Relaxed structures: Pn-3m Cu2O(110) on R-3m KPrS2(10-14)

3 cells of Cu2O(110) on 2 of KPrS2(10-14), with [001] along [1-210]; the film is strained by −0.8% and −2.5% in the plane and +2.8% along its normal. The learned potential PET-MAD placed the film on the substrate, for up to three pairs of terminations. DFT then relaxed up to 6 Å on each side of the interface, with the rest of the substrate held and the rest of the film rigid, and the same atoms of each slab alone.

The strained slab of Pn-3m Cu2O(110) alone (96 Cu and 48 O atoms), relaxed in r2SCAN+rVV10:
144
Lattice="4.2073 0 0 0 17.5354 0 0 0 38.4" pbc="T T F"
Cu 2.624 16.071 7.734
Cu 1.834 5.654 7.888
Cu 1.975 11.428 7.908
O 0.953 9.942 8.348
O 0.877 15.857 8.328
O 2.959 1.227 8.447
O 0.824 4.182 8.406
O 2.863 7.138 8.358
O 2.992 12.894 8.441
Cu 4.013 8.537 8.503
Cu 4.108 14.321 8.495
Cu 3.988 2.7 8.595
Cu 0.008 17.476 8.59
Cu 3.934 5.65 8.913
Cu 4.079 11.398 8.965
Cu 1.917 9.87 9.948
Cu 1.964 1.228 9.969
Cu 1.847 4.07 9.963
Cu 1.907 7.171 9.959
Cu 1.947 12.987 9.987
Cu 1.69 15.804 10.037
O 0.918 1.19 11.503
Cu 4.011 2.655 11.503
O 2.884 4.112 11.508
Cu 3.997 5.577 11.528
O 0.904 7.046 11.515
Cu 4.006 8.509 11.536
O 2.902 9.977 11.52
Cu 4.006 11.448 11.55
O 0.897 12.927 11.514
Cu 3.987 14.389 11.504
O 2.849 15.829 11.486
Cu 3.992 17.277 11.488
Cu 1.899 1.198 13.047
Cu 1.899 4.12 13.048
Cu 1.899 7.043 13.047
Cu 1.899 9.966 13.048
Cu 1.899 12.888 13.047
Cu 1.899 15.811 13.048
O 2.899 1.198 14.588
Cu 4.005 2.656 14.588
O 0.898 4.121 14.588
Cu 4.004 5.585 14.587
O 2.899 7.043 14.588
Cu 4.005 8.502 14.588
O 0.898 9.966 14.588
Cu 4.004 11.43 14.587
O 2.899 12.888 14.588
Cu 4.005 14.347 14.588
O 0.898 15.811 14.588
Cu 4.004 17.275 14.587
Cu 1.899 1.198 16.129
Cu 1.899 4.12 16.129
Cu 1.899 7.043 16.129
Cu 1.899 9.966 16.129
Cu 1.899 12.888 16.129
Cu 1.899 15.811 16.129
O 0.898 1.198 17.67
Cu 4.004 2.662 17.669
O 2.899 4.12 17.67
Cu 4.005 5.579 17.67
O 0.898 7.043 17.67
Cu 4.004 8.507 17.669
O 2.899 9.966 17.67
Cu 4.005 11.424 17.67
O 0.898 12.889 17.67
Cu 4.004 14.352 17.669
O 2.899 15.811 17.67
Cu 4.005 17.269 17.67
Cu 1.899 1.198 19.21
Cu 1.899 4.12 19.211
Cu 1.899 7.043 19.21
Cu 1.899 9.966 19.211
Cu 1.899 12.888 19.21
Cu 1.899 15.811 19.211
O 2.899 1.198 20.751
Cu 4.005 2.656 20.751
O 0.898 4.121 20.751
Cu 4.004 5.585 20.75
O 2.899 7.043 20.751
Cu 4.005 8.502 20.751
O 0.898 9.966 20.751
Cu 4.004 11.43 20.75
O 2.899 12.888 20.751
Cu 4.005 14.347 20.751
O 0.898 15.811 20.751
Cu 4.004 17.275 20.75
Cu 1.899 1.198 22.292
Cu 1.899 4.12 22.292
Cu 1.899 7.043 22.292
Cu 1.899 9.966 22.292
Cu 1.899 12.888 22.292
Cu 1.899 15.811 22.292
O 0.898 1.198 23.832
Cu 4.004 2.662 23.831
O 2.899 4.12 23.832
Cu 4.005 5.579 23.833
O 0.898 7.043 23.832
Cu 4.004 8.507 23.831
O 2.899 9.966 23.832
Cu 4.005 11.424 23.833
O 0.898 12.889 23.832
Cu 4.004 14.352 23.831
O 2.899 15.811 23.832
Cu 4.005 17.269 23.833
Cu 1.899 1.198 25.373
Cu 1.899 4.12 25.374
Cu 1.899 7.043 25.373
Cu 1.899 9.966 25.374
Cu 1.899 12.888 25.373
Cu 1.899 15.811 25.374
O 2.922 1.204 26.879
Cu 4.052 2.649 26.901
O 0.935 4.126 26.927
Cu 4.05 5.601 26.896
O 2.922 7.049 26.879
Cu 4.052 8.495 26.901
O 0.935 9.971 26.927
Cu 4.05 11.446 26.896
O 2.922 12.894 26.879
Cu 4.052 14.34 26.901
O 0.935 15.816 26.927
Cu 4.05 17.291 26.896
Cu 1.773 1.197 28.32
Cu 1.773 7.042 28.32
Cu 1.773 12.887 28.32
Cu 1.961 4.123 28.47
Cu 1.961 9.968 28.47
Cu 1.961 15.813 28.47
Cu 4.168 2.763 29.817
Cu 4.166 5.483 29.823
Cu 4.168 8.608 29.817
Cu 4.166 11.328 29.823
Cu 4.168 14.454 29.817
Cu 4.166 17.173 29.823
O 0.919 1.199 29.985
O 2.995 4.123 29.966
O 0.919 7.044 29.985
O 2.995 9.968 29.966
O 0.919 12.889 29.985
O 2.995 15.813 29.966
Cu 2.651 1.198 30.705
Cu 2.651 7.044 30.705
Cu 2.651 12.889 30.705
